Relaxed structures from a DFT study of an O vacancy holding one H in amorphous In-Sn oxide (In:Sn = 9:1)

They can include metastable forms and reference structures, such as a clean host or a free molecule. Learned potentials proposed many of the starting structures, and made any amorphous part.

A periodic cell (HIn54O92Sn6, charge +1), relaxed in r2SCAN:
153
Lattice="12.5936 0 0 0 12.5936 0 0 0 12.5936" pbc="T T T"
In 7.34 11.992 0.134
O 0.291 6.99 0.318
O 5.25 2.51 0.432
O 1.718 3.455 0.382
O 8.046 4.71 0.427
O 6.206 7.288 0.399
O 9.282 11.264 0.384
In 0.147 9.148 0.529
O 11.305 1.478 0.665
In 9.919 3.105 0.65
In 10.528 6.689 0.714
In 2.307 11.995 0.899
O 3.238 7.935 0.974
In 7.793 8.492 0.999
O 8.126 1.921 1.099
In 0.394 4.975 1.147
O 10.804 8.784 1.487
O 1.256 1.05 1.718
In 3.982 6.016 1.721
O 1.491 10.17 1.753
O 11.678 11.472 1.888
O 6.502 12.354 2.032
O 5.148 9.634 2.092
In 5.148 1.432 2.244
O 8.912 6.984 2.178
Sn 9.851 10.689 2.243
O 11.561 5.908 2.439
O 12.536 3.277 2.506
In 7.856 5.212 2.507
O 2.068 5.287 2.494
O 7.953 9.917 2.459
O 3.636 12.589 2.461
In 2.069 2.906 2.638
O 9.463 3.745 2.661
In 3.181 9.203 2.721
In 11.978 1.008 2.77
O 4.149 3.305 2.812
O 5.751 5.766 2.917
O 9.463 12.485 3.22
In 8.543 1.869 3.323
Sn 6.23 10.822 3.345
O 3.683 7.299 3.518
In 10.763 7.715 3.454
O 0.249 8.204 3.589
In 0.206 10.324 3.682
In 11.206 4.263 3.872
O 6.371 2.033 3.951
O 10.477 9.873 4.026
In 1.376 6.512 4.053
O 0.297 12.346 4.237
O 10.797 2.086 4.298
Sn 5.583 7.367 4.255
O 2.377 10.255 4.331
In 2.864 12.436 4.386
O 2.16 1.886 4.466
In 5.353 4.009 4.454
O 7.467 4.474 4.484
O 5.478 9.312 4.648
O 5.099 12.038 4.73
O 10.511 6.207 4.838
O 7.562 7.398 4.767
O 0.434 4.741 5.023
O 7.528 10.896 5.003
In 9.442 11.781 5.193
O 8.549 1.275 5.529
In 8.689 5.701 5.706
In 6.452 0.999 5.81
O 2.11 7.324 5.797
O 5.166 6.319 5.866
O 3.848 3.911 5.983
In 8.086 9.021 5.967
O 0.032 10.133 5.985
In 1.674 3.079 6.052
O 10.251 4.096 6.189
Sn 10.343 2.081 6.335
In 1.976 9.353 6.334
In 0.167 12.327 6.338
In 5.401 10.547 6.404
O 2.28 12.146 6.359
O 10.681 0.027 6.708
O 9.582 10.297 6.722
O 12.406 2.05 6.795
In 12.005 5.268 6.838
In 3.264 5.943 6.797
O 9.464 7.641 6.939
In 11.227 8.932 6.982
O 3.735 9.843 7.244
O 6.126 12.226 7.29
O 1.618 4.795 7.425
O 12.26 7.211 7.405
O 6.6 9 7.463
O 6.212 2.374 7.561
O 7.716 5.684 7.554
In 5.967 6.973 7.737
O 2.372 2.216 7.877
In 4.266 3.041 8.08
In 2.628 0.151 8.274
O 10.051 2.159 8.411
O 5.226 4.924 8.401
O 3.955 7.141 8.426
O 1.484 9.139 8.497
O 0.496 12.372 8.514
In 9.909 11.293 8.572
O 11.935 4.482 8.823
In 8.93 7.065 8.848
In 12.071 1.572 8.921
In 7.131 4.141 8.933
O 11.438 9.867 8.967
In 6.365 0.646 9.073
O 8.299 12.45 9.107
In 3.484 9.21 9.23
O 4.306 0.906 9.329
In 0.369 7.562 9.347
In 1.389 4.134 9.415
O 8.843 9.473 9.468
O 6.925 7.396 9.749
O 5.113 10.529 9.803
O 2.654 11.305 9.826
In 6.854 9.535 9.916
O 3.401 3.809 10.02
O 8.718 5.294 10.015
O 10.908 7.073 9.995
Sn 9.199 1.372 10.128
O 7.375 2.382 10.091
In 0.586 10.756 10.069
O 10.839 0.104 10.165
In 4.327 5.808 10.222
O 1.628 6.103 10.171
O 0.458 2.545 10.429
In 10.696 4.739 10.413
In 10.28 8.924 10.827
O 6.099 4.665 10.919
O 4.028 7.948 10.908
Sn 4.16 12.159 10.959
O 9.912 2.924 11.144
O 1.086 8.857 11.12
O 6.077 0.158 11.256
In 7.38 6.193 11.583
H 8.643 0.623 11.676
O 11.551 10.187 11.701
In 2.201 7.181 11.899
O 0.645 12.16 11.877
O 3.033 1.018 11.976
In 3.587 3.179 12.021
O 9.057 7.635 12.047
O 6.863 9.893 12.111
In 7.005 3.022 12.16
In 0.776 1.675 12.292
O 3.623 5.41 12.327
In 11.119 12.148 12.349
O 3.78 10.879 12.444
O 11.135 4.825 12.5
In 4.873 9.041 12.584

A periodic cell (HIn54O92Sn6, charge +1), relaxed in HSE06:
153
Lattice="12.5936 0 0 0 12.5936 0 0 0 12.5936" pbc="T T T"
In 7.324 11.958 0.116
O 0.32 6.976 0.329
O 5.253 2.484 0.408
O 1.712 3.445 0.382
O 8.025 4.724 0.434
O 6.225 7.31 0.381
O 9.277 11.294 0.405
In 0.138 9.136 0.517
O 11.314 1.482 0.668
In 9.923 3.095 0.665
In 10.532 6.693 0.727
In 2.305 11.995 0.894
O 3.243 7.945 0.968
In 7.805 8.494 0.993
O 8.131 1.958 1.115
In 0.403 4.974 1.165
O 10.82 8.773 1.493
O 1.251 1.047 1.706
In 3.966 6.045 1.728
O 1.473 10.163 1.742
O 11.655 11.495 1.895
O 6.491 12.336 2.008
O 5.128 9.671 2.086
In 5.156 1.408 2.231
O 8.908 6.982 2.167
Sn 9.841 10.712 2.255
O 11.572 5.911 2.441
O 7.955 9.917 2.446
O 3.616 0.014 2.462
O 12.554 3.287 2.521
In 7.857 5.22 2.502
O 2.077 5.292 2.513
In 2.072 2.883 2.635
O 9.465 3.75 2.668
In 3.181 9.216 2.713
In 11.993 1.009 2.772
O 4.151 3.253 2.804
O 5.733 5.774 2.919
O 9.434 12.484 3.245
In 8.552 1.876 3.331
Sn 6.238 10.816 3.34
O 3.696 7.328 3.514
In 10.764 7.72 3.453
O 0.238 8.197 3.629
In 0.202 10.317 3.681
In 11.206 4.271 3.873
O 6.378 2.008 3.957
O 10.485 9.873 4.006
In 1.36 6.506 4.061
O 0.285 12.332 4.237
O 10.806 2.092 4.298
Sn 5.58 7.36 4.272
O 2.366 10.252 4.322
In 5.347 3.976 4.417
In 2.87 12.431 4.386
O 2.156 1.886 4.466
O 7.439 4.486 4.462
O 5.504 9.306 4.633
O 5.107 12.018 4.713
O 10.452 6.202 4.801
O 7.551 7.4 4.797
O 0.417 4.754 5.042
O 7.537 10.889 4.997
In 9.433 11.794 5.209
O 8.56 1.293 5.538
In 8.665 5.692 5.692
In 6.471 0.981 5.816
O 2.114 7.3 5.795
O 5.16 6.362 5.897
O 3.867 3.933 5.958
In 8.085 9.028 5.984
O 0.039 10.121 5.997
In 1.679 3.068 6.054
O 10.27 4.1 6.197
Sn 10.37 2.089 6.337
In 1.968 9.323 6.324
O 2.28 12.158 6.35
In 0.173 12.309 6.332
In 5.385 10.533 6.389
O 10.697 0.043 6.688
O 9.588 10.31 6.724
O 12.422 2.057 6.81
In 3.274 5.943 6.801
In 12.017 5.259 6.858
O 9.461 7.669 6.967
In 11.229 8.949 7.012
O 3.724 9.818 7.223
O 6.085 12.218 7.279
O 1.643 4.77 7.432
O 12.237 7.207 7.406
O 6.591 8.999 7.455
O 6.198 2.358 7.566
O 7.724 5.662 7.553
In 5.985 6.975 7.748
O 2.424 2.196 7.842
In 4.274 3.056 8.053
In 2.632 0.14 8.264
O 10.1 2.185 8.419
O 5.236 4.911 8.414
O 3.98 7.117 8.44
O 1.488 9.097 8.495
O 0.504 12.361 8.505
In 9.888 11.317 8.581
In 8.968 6.993 8.832
In 12.078 1.537 8.925
O 11.957 4.563 8.864
In 7.122 4.146 8.959
O 11.432 9.895 8.966
O 8.314 12.571 8.991
In 6.356 0.655 9.062
In 3.48 9.18 9.211
O 4.302 0.863 9.331
In 0.359 7.54 9.344
In 1.395 4.144 9.428
O 8.828 9.656 9.549
O 7.013 7.414 9.729
O 5.085 10.462 9.823
O 2.643 11.291 9.81
In 6.85 9.531 9.926
O 3.401 3.804 10.031
O 8.733 5.268 10.022
O 10.882 7.11 9.977
Sn 9.196 1.396 10.115
O 7.367 2.404 10.114
In 0.588 10.741 10.068
O 10.816 0.113 10.169
In 4.322 5.792 10.239
O 1.629 6.107 10.175
O 0.468 2.537 10.408
In 10.699 4.711 10.436
In 10.262 8.947 10.808
O 6.11 4.707 10.923
O 4.024 7.928 10.911
Sn 4.147 12.135 10.944
O 1.058 8.842 11.115
O 6.077 0.09 11.216
O 9.915 2.916 11.164
H 8.611 0.623 11.646
In 7.401 6.21 11.586
O 11.538 10.182 11.71
In 2.205 7.188 11.895
O 0.631 12.165 11.868
O 3.031 1.002 11.97
In 3.579 3.168 12.03
O 9.075 7.643 12.052
O 6.856 9.884 12.117
In 7.007 3.043 12.178
In 0.777 1.669 12.28
O 3.62 5.402 12.348
O 3.764 10.876 12.435
In 11.117 12.146 12.354
O 11.125 4.833 12.512
In 4.87 9.045 12.582

A periodic cell (In54O93Sn6), relaxed in r2SCAN:
153
Lattice="12.5936 0 0 0 12.5936 0 0 0 12.5936" pbc="T T T"
In 4.935 8.949 0.015
In 7.32 11.99 0.132
O 8.234 4.48 0.154
O 5.165 2.455 0.31
O 0.113 7.154 0.283
In 9.955 2.968 0.418
O 6.366 7.268 0.359
O 1.734 3.256 0.451
O 9.261 11.314 0.514
O 11.284 1.325 0.708
In 10.581 6.533 0.742
O 3.295 7.856 0.942
In 8.02 8.42 0.926
In 12.491 9.131 1.017
In 2.482 11.947 0.963
In 0.466 4.819 1.14
O 10.323 8.722 1.568
O 1.124 0.787 1.699
In 3.939 5.785 1.773
O 1.602 10.15 1.763
O 11.662 11.059 1.985
O 7.256 2.667 2.08
O 8.89 6.646 2.088
O 5.013 9.822 2.051
O 6.54 12.397 2.067
In 5.381 1.665 2.273
In 7.818 4.819 2.288
O 9.717 3.643 2.389
O 1.93 5.575 2.392
O 7.834 9.854 2.422
Sn 9.715 10.661 2.402
O 3.603 0.495 2.489
O 11.738 5.905 2.487
In 2.192 2.487 2.575
O 0.081 3.134 2.595
O 4.021 3.621 2.671
In 3.197 9.069 2.726
In 11.842 1.044 2.806
O 5.896 5.621 2.915
O 12.557 8.392 3.301
Sn 6.22 10.818 3.323
O 9.673 12.526 3.303
O 3.934 7.246 3.415
In 10.405 7.664 3.481
In 8.566 2.216 3.649
In 0.324 10.454 3.716
In 11.267 4.239 3.782
In 0.945 6.579 3.9
Sn 5.788 7.307 4.144
O 9.991 9.644 4.239
O 2.452 10.352 4.274
O 0.117 12.445 4.278
O 5.697 2.09 4.374
O 10.682 2.25 4.417
O 7.706 4.191 4.425
In 5.235 4.112 4.458
In 3.065 12.495 4.485
O 2.212 1.847 4.565
O 5.665 9.238 4.593
O 7.753 7.315 4.662
O 10.53 6.079 4.786
O 5.101 11.92 4.78
O 0.373 4.754 5.04
O 7.537 10.959 4.988
In 9.391 11.872 5.3
O 2.031 7.472 5.447
O 8.46 1.326 5.601
In 8.698 5.586 5.657
O 5.226 6.275 5.752
In 8.276 9.031 5.789
In 6.36 0.994 5.921
O 0.027 10.193 5.905
In 1.631 3.179 6.014
O 3.717 4.079 5.967
In 2.066 9.497 6.252
Sn 10.328 2.139 6.449
In 5.589 10.46 6.422
O 2.267 12.077 6.411
In 0.148 12.417 6.374
O 10.152 4.144 6.481
In 3.144 6.124 6.567
O 10.674 0.106 6.701
O 12.397 2.119 6.829
In 11.957 5.256 6.884
O 9.589 7.673 6.864
O 9.582 10.381 6.86
In 11.286 9.006 7
O 3.905 9.669 7.147
O 12.327 7.225 7.289
O 6.789 8.903 7.348
O 1.582 4.937 7.41
O 6.317 12.151 7.352
O 7.704 5.737 7.472
O 6.149 2.379 7.6
In 5.916 6.987 7.673
O 2.392 2.305 7.817
In 4.26 3.186 7.978
In 2.535 0.26 8.318
O 3.869 7.11 8.318
O 1.522 9.163 8.258
O 5.287 4.985 8.398
O 9.961 1.999 8.452
O 0.425 12.466 8.556
In 8.9 7.111 8.733
In 9.846 11.255 8.744
O 11.976 4.255 8.808
In 7.166 4.174 8.869
In 11.991 1.693 9.029
O 11.483 9.882 9.029
In 6.359 0.657 9.11
In 0.551 7.518 9.186
In 3.464 9.177 9.181
O 4.287 0.852 9.321
In 1.448 4.106 9.358
O 8.226 12.322 9.511
O 8.916 9.354 9.555
O 6.921 7.375 9.707
O 2.653 11.268 9.736
O 11.012 6.96 9.789
O 5.139 10.456 9.764
O 8.774 5.283 9.897
O 7.424 2.412 9.973
O 3.456 3.809 9.96
In 6.906 9.504 9.976
In 0.616 10.73 10.097
In 4.329 5.812 10.242
O 1.594 6.032 10.24
O 10.741 0.031 10.313
Sn 9.169 1.375 10.277
O 0.737 2.405 10.399
In 10.765 4.826 10.362
In 10.493 8.726 10.777
O 1.234 8.79 10.788
O 10.369 2.829 10.944
O 6.111 4.665 10.896
O 4.061 7.893 10.871
Sn 4.153 12.081 10.906
O 6.035 0.138 11.263
In 7.462 6.134 11.508
O 0.588 12.036 11.837
In 3.516 3.13 11.944
In 2.125 7.255 11.925
O 11.601 9.963 11.875
O 2.992 0.894 11.964
O 9.197 7.454 11.957
In 6.918 2.938 12.063
O 6.923 9.866 12.125
O 8.442 1.382 12.247
In 0.779 1.5 12.267
O 3.557 5.339 12.32
O 3.802 10.797 12.386
In 11.121 11.966 12.397
O 11.289 4.747 12.468

A periodic cell (In54O93Sn6), relaxed in HSE06:
153
Lattice="12.5936 0 0 0 12.5936 0 0 0 12.5936" pbc="T T T"
In 4.931 8.946 0.018
In 7.319 11.994 0.137
O 8.209 4.467 0.174
O 5.192 2.433 0.305
O 0.072 7.214 0.296
O 6.383 7.289 0.348
In 9.952 2.949 0.41
O 1.735 3.23 0.439
O 9.252 11.366 0.571
O 11.287 1.316 0.718
In 10.601 6.524 0.758
O 3.28 7.863 0.917
In 8.04 8.412 0.94
In 12.448 9.167 1.034
In 2.523 11.935 0.981
In 0.462 4.758 1.167
O 10.286 8.729 1.602
O 1.134 0.759 1.667
In 3.914 5.792 1.762
O 1.599 10.148 1.756
O 4.978 9.858 2.032
O 11.65 11.039 2.032
O 7.276 2.64 2.122
O 8.901 6.623 2.088
O 6.523 12.377 2.056
In 5.411 1.646 2.272
In 7.838 4.797 2.312
O 9.754 3.621 2.364
O 1.906 5.62 2.36
O 7.824 9.852 2.42
Sn 9.703 10.659 2.435
O 3.607 0.509 2.489
O 11.751 5.875 2.488
In 2.198 2.433 2.57
O 0.108 3.108 2.619
O 3.974 3.628 2.633
In 3.196 9.064 2.715
In 11.861 1.023 2.795
O 5.898 5.578 2.96
O 12.537 8.387 3.319
Sn 6.21 10.802 3.31
O 9.673 12.499 3.347
O 3.973 7.25 3.364
In 10.392 7.661 3.488
In 8.608 2.233 3.664
In 0.337 10.445 3.721
In 11.275 4.235 3.788
In 0.923 6.575 3.89
Sn 5.794 7.284 4.161
O 9.952 9.606 4.258
O 2.45 10.335 4.268
O 0.164 12.444 4.256
O 5.648 2.117 4.379
O 10.696 2.257 4.42
In 5.115 4.103 4.411
O 7.822 4.178 4.408
In 3.079 12.489 4.486
O 2.248 1.853 4.568
O 5.659 9.22 4.554
O 7.743 7.295 4.692
O 5.106 11.913 4.739
O 10.53 6.08 4.778
O 7.525 10.932 4.995
O 0.378 4.756 5.052
In 9.342 11.895 5.336
O 2.041 7.455 5.424
O 8.451 1.345 5.61
In 8.718 5.573 5.665
O 5.199 6.287 5.761
In 8.293 9.024 5.79
In 6.352 1.059 5.927
O 0.042 10.185 5.91
In 1.638 3.167 6.023
O 3.692 4.105 5.964
In 2.073 9.469 6.24
In 0.157 12.409 6.348
Sn 10.365 2.154 6.446
In 5.612 10.467 6.383
O 2.263 12.096 6.39
O 10.191 4.15 6.492
O 10.703 0.139 6.633
In 3.134 6.137 6.583
O 12.42 2.132 6.841
In 11.985 5.261 6.897
O 9.592 7.701 6.897
O 9.586 10.41 6.881
In 11.285 9.023 7.011
O 3.904 9.741 7.114
O 12.317 7.234 7.294
O 6.78 8.894 7.301
O 6.254 12.193 7.316
O 1.602 4.927 7.435
O 7.71 5.728 7.475
O 6.112 2.401 7.613
In 5.932 6.987 7.659
O 2.43 2.282 7.8
In 4.243 3.224 7.982
In 2.566 0.239 8.29
O 3.901 7.14 8.29
O 1.57 9.114 8.253
O 10.015 1.999 8.445
O 5.269 5.005 8.425
O 0.451 12.453 8.531
In 8.909 7.102 8.743
O 11.994 4.327 8.833
In 9.819 11.219 8.791
In 7.144 4.203 8.893
In 12.018 1.646 9.013
O 11.489 9.889 9.03
In 6.345 0.662 9.095
In 3.513 9.179 9.127
In 0.547 7.513 9.176
O 4.285 0.813 9.332
In 1.438 4.128 9.393
O 8.226 12.377 9.441
O 8.921 9.377 9.614
O 6.95 7.382 9.704
O 2.663 11.251 9.718
O 10.99 6.964 9.782
O 5.156 10.421 9.77
O 8.771 5.287 9.908
O 7.418 2.426 9.952
O 3.439 3.811 9.983
In 6.915 9.481 10.032
In 0.627 10.738 10.074
Sn 9.164 1.398 10.243
O 10.705 0.032 10.306
In 4.31 5.821 10.271
O 1.619 6.064 10.252
O 0.702 2.415 10.392
In 10.757 4.827 10.37
In 10.523 8.707 10.791
O 1.098 8.793 10.79
O 10.33 2.85 10.948
O 6.122 4.686 10.896
O 4.024 7.9 10.864
Sn 4.156 12.057 10.896
O 6.042 0.089 11.243
In 7.479 6.133 11.526
O 0.535 12.039 11.782
In 2.072 7.326 11.921
O 11.516 9.98 11.927
O 3.001 0.865 11.967
In 6.924 2.946 12.041
In 3.538 3.14 11.974
O 9.214 7.441 11.979
O 6.925 9.866 12.148
O 8.431 1.387 12.21
In 0.818 1.466 12.237
O 3.6 5.314 12.333
O 3.79 10.783 12.367
In 11.086 11.985 12.381
O 11.306 4.751 12.467

A periodic cell (HIn54O92Sn6, charge -1), relaxed in r2SCAN:
153
Lattice="12.5936 0 0 0 12.5936 0 0 0 12.5936" pbc="T T T"
O 5.179 2.239 0.1
In 5.012 8.858 0.079
O 8.366 4.596 0.175
O 1.72 3.336 0.385
O 0.284 7.186 0.381
O 9.023 11.797 0.454
In 10.158 3.179 0.559
O 6.519 7.349 0.593
In 10.655 6.665 0.732
O 11.269 1.373 0.786
In 2.587 11.956 0.904
O 3.373 7.734 0.96
In 0.564 4.999 1.068
In 8.228 8.616 1.095
In 12.499 9.293 1.12
O 1.846 10.042 1.258
O 10.465 8.638 1.565
O 1.314 0.914 1.701
In 3.98 5.803 1.794
O 7.105 2.897 1.866
O 11.834 11.252 1.864
O 6.486 12.404 1.864
In 5.289 1.67 2.14
O 8.927 6.705 2.133
O 5.021 9.637 2.189
In 7.789 4.953 2.296
O 7.847 10.21 2.404
O 3.787 0.153 2.502
O 0.022 3.189 2.479
O 9.647 3.746 2.482
O 2.014 5.423 2.515
O 11.804 5.925 2.526
Sn 8.706 12.177 2.482
In 2.112 2.756 2.583
O 4.083 3.529 2.589
In 3.032 9.054 2.667
In 12.022 0.956 2.824
O 5.827 5.643 2.979
O 0.012 8.501 3.303
Sn 6.013 10.91 3.323
O 3.912 7.336 3.505
In 10.431 7.575 3.487
In 8.414 2.271 3.614
In 11.282 4.178 3.798
O 10.255 11.891 3.848
In 0.901 6.574 3.883
In 11.888 10.484 3.885
O 5.932 2.033 4.167
Sn 5.756 7.374 4.194
O 2.431 10.259 4.216
O 0.382 12.379 4.29
O 10.762 2.164 4.416
In 5.294 4.019 4.425
O 7.635 4.18 4.423
O 7.477 11.912 4.375
In 2.745 12.376 4.352
O 2.258 1.896 4.487
O 7.7 7.136 4.692
O 10.534 5.967 4.816
O 10.131 9.145 4.782
O 6.218 9.337 4.751
O 4.889 11.798 4.888
O 0.393 4.685 5.037
O 1.921 7.399 5.463
In 9.166 11.928 5.614
In 6.316 0.801 5.725
O 8.508 1.427 5.74
In 8.7 5.492 5.719
O 5.164 6.391 5.821
O 3.784 4.063 5.926
In 8.196 8.83 5.854
In 1.649 3.15 6.007
O 12.467 10.242 5.961
In 1.943 9.481 6.115
O 2.223 11.979 6.416
In 0.105 12.382 6.4
Sn 10.332 2.114 6.468
O 10.154 4.101 6.525
In 3.13 6.136 6.56
In 5.437 10.399 6.57
O 12.398 2.045 6.842
In 11.944 5.25 6.841
O 10.645 0.036 6.946
In 11.105 8.938 6.857
O 9.251 10.351 6.938
O 9.493 7.538 6.965
O 3.839 9.341 7.007
O 6.605 11.961 7.203
O 12.226 7.218 7.266
O 6.029 2.149 7.403
O 1.609 4.91 7.393
O 7.691 5.66 7.535
O 6.723 8.831 7.474
In 5.892 6.883 7.737
O 2.385 2.275 7.795
In 4.278 3.119 7.943
O 1.493 9.104 8.139
In 2.505 0.219 8.276
O 3.85 6.98 8.42
O 10.01 2.111 8.53
O 5.323 4.864 8.458
O 0.427 12.441 8.601
O 11.995 4.316 8.796
In 8.888 7.08 8.834
In 9.87 11.284 8.757
In 6.406 0.631 8.912
In 7.215 4.241 9.041
O 11.445 9.885 8.984
In 12.009 1.648 9.051
In 0.501 7.527 9.131
In 3.375 9.103 9.123
O 4.306 0.756 9.164
In 1.451 4.144 9.364
O 8.883 9.337 9.547
O 5.094 10.427 9.524
O 8.271 12.405 9.456
O 2.62 11.213 9.733
O 6.888 7.299 9.769
In 6.84 9.431 9.786
O 3.446 3.776 9.947
O 11.043 6.978 9.859
O 7.38 2.421 9.976
O 8.815 5.319 10.003
In 0.545 10.776 10.144
Sn 9.168 1.438 10.283
In 4.322 5.777 10.292
O 1.58 6.071 10.263
O 10.729 0.096 10.388
O 0.674 2.473 10.426
In 10.808 4.833 10.37
O 1.257 8.834 10.677
In 10.476 8.778 10.757
Sn 4.166 12.051 10.779
O 4.082 7.92 10.904
O 6.067 0.097 11.012
O 6.17 4.747 11.016
O 10.279 2.9 11.089
In 7.498 6.257 11.644
O 0.536 12.104 11.831
O 2.982 0.833 11.867
In 3.523 3.102 11.926
In 2.133 7.393 11.897
O 11.59 9.997 11.863
O 9.208 7.559 11.996
O 6.95 9.707 11.983
H 8.356 1.533 12.081
In 6.969 3.064 12.203
In 0.774 1.528 12.285
O 3.65 5.268 12.345
O 4.236 10.91 12.422
O 11.361 4.87 12.469
In 6.962 11.7 12.524
In 11.086 11.954 12.532

A periodic cell (HIn54O92Sn6, charge -1), relaxed in HSE06:
153
Lattice="12.5936 0 0 0 12.5936 0 0 0 12.5936" pbc="T T T"
O 5.201 2.236 0.084
In 5.009 8.865 0.067
O 8.358 4.598 0.191
O 1.755 3.267 0.393
O 0.225 7.273 0.406
In 10.138 3.187 0.538
O 8.999 11.883 0.477
O 6.533 7.38 0.589
O 11.24 1.4 0.79
In 10.715 6.672 0.763
O 3.364 7.766 0.93
In 2.606 11.945 0.906
In 8.256 8.596 1.104
In 12.448 9.334 1.123
In 0.574 4.857 1.17
O 1.806 10.07 1.301
O 1.222 0.822 1.616
O 10.436 8.629 1.624
In 3.976 5.83 1.791
O 7.125 2.9 1.865
O 11.777 11.275 1.869
O 6.442 12.389 1.875
In 5.338 1.685 2.126
O 8.934 6.682 2.146
O 4.984 9.729 2.146
In 7.817 4.929 2.321
O 7.857 10.223 2.37
O 3.644 0.399 2.481
O 9.688 3.727 2.475
O 2.009 5.583 2.462
O 11.821 5.883 2.544
Sn 8.706 12.196 2.502
In 2.202 2.48 2.562
O 0.135 3.145 2.558
O 4.05 3.514 2.58
In 3.047 9.068 2.651
In 12 0.914 2.793
O 5.83 5.604 3.002
O 12.555 8.5 3.337
Sn 6.069 10.863 3.315
O 3.994 7.377 3.448
In 10.411 7.561 3.516
In 8.464 2.259 3.608
In 11.315 4.153 3.81
In 0.886 6.598 3.88
In 11.87 10.476 3.893
O 10.236 11.858 3.86
O 5.914 2.019 4.166
Sn 5.785 7.326 4.222
O 2.439 10.245 4.217
O 0.364 12.364 4.275
O 10.768 2.158 4.415
In 5.25 3.975 4.378
O 7.668 4.145 4.414
O 7.485 11.879 4.395
In 2.775 12.342 4.38
O 2.267 1.843 4.544
O 7.708 7.102 4.741
O 6.25 9.298 4.72
O 10.518 5.943 4.814
O 10.115 9.12 4.817
O 4.9 11.767 4.809
O 0.395 4.701 5.064
O 1.952 7.396 5.439
In 9.177 11.932 5.624
In 6.327 0.791 5.706
O 8.524 1.417 5.747
In 8.702 5.439 5.727
O 3.792 4.086 5.901
O 5.146 6.43 5.853
In 8.217 8.803 5.888
In 1.653 3.15 6.004
O 12.476 10.233 5.965
In 1.94 9.463 6.117
O 2.22 11.958 6.415
In 0.116 12.382 6.377
Sn 10.354 2.108 6.46
O 10.182 4.089 6.522
In 5.457 10.371 6.508
In 3.132 6.144 6.569
O 12.413 2.046 6.844
In 11.945 5.267 6.844
O 10.669 0.046 6.929
In 11.113 8.949 6.875
O 9.243 10.367 6.947
O 9.515 7.558 7.015
O 3.838 9.385 6.988
O 6.533 11.957 7.186
O 12.24 7.229 7.265
O 5.965 2.107 7.373
O 1.649 4.895 7.404
O 7.706 5.657 7.547
O 6.722 8.823 7.46
In 5.912 6.877 7.748
O 2.429 2.255 7.764
In 4.276 3.156 7.909
O 1.535 9.053 8.156
In 2.531 0.208 8.254
O 3.882 6.987 8.416
O 10.058 2.138 8.512
O 5.323 4.866 8.477
O 0.457 12.433 8.571
O 12.017 4.433 8.816
In 9.841 11.279 8.771
In 6.377 0.635 8.895
In 8.903 7.082 8.858
In 12.017 1.592 9.035
O 11.436 9.913 8.977
In 7.208 4.292 9.091
In 0.498 7.51 9.136
In 3.422 9.095 9.083
O 4.297 0.715 9.185
In 1.447 4.171 9.379
O 8.267 12.47 9.374
O 8.888 9.37 9.588
O 5.101 10.386 9.554
O 2.625 11.185 9.714
O 6.918 7.312 9.776
In 6.854 9.43 9.813
O 7.368 2.439 9.931
O 11.03 6.995 9.858
O 3.431 3.789 9.961
O 8.828 5.338 10.025
In 0.55 10.778 10.098
Sn 9.156 1.483 10.221
In 4.283 5.795 10.315
O 1.616 6.102 10.282
O 10.684 0.126 10.361
O 0.634 2.493 10.394
In 10.816 4.85 10.393
O 1.08 8.834 10.708
In 10.501 8.777 10.764
Sn 4.164 12.017 10.77
O 4.024 7.931 10.904
O 6.069 0.044 11
O 6.186 4.778 11.025
O 10.232 2.935 11.076
In 7.521 6.269 11.67
O 0.459 12.115 11.736
O 2.978 0.797 11.863
In 3.555 3.124 11.94
In 2.059 7.466 11.919
O 11.473 10.033 11.923
O 9.244 7.546 12.024
O 6.938 9.727 11.995
H 8.329 1.577 12.051
In 0.815 1.497 12.214
In 6.979 3.078 12.199
O 3.715 5.244 12.371
O 4.184 10.891 12.407
O 11.402 4.858 12.496
In 6.967 11.711 12.543
In 11.053 11.999 12.516
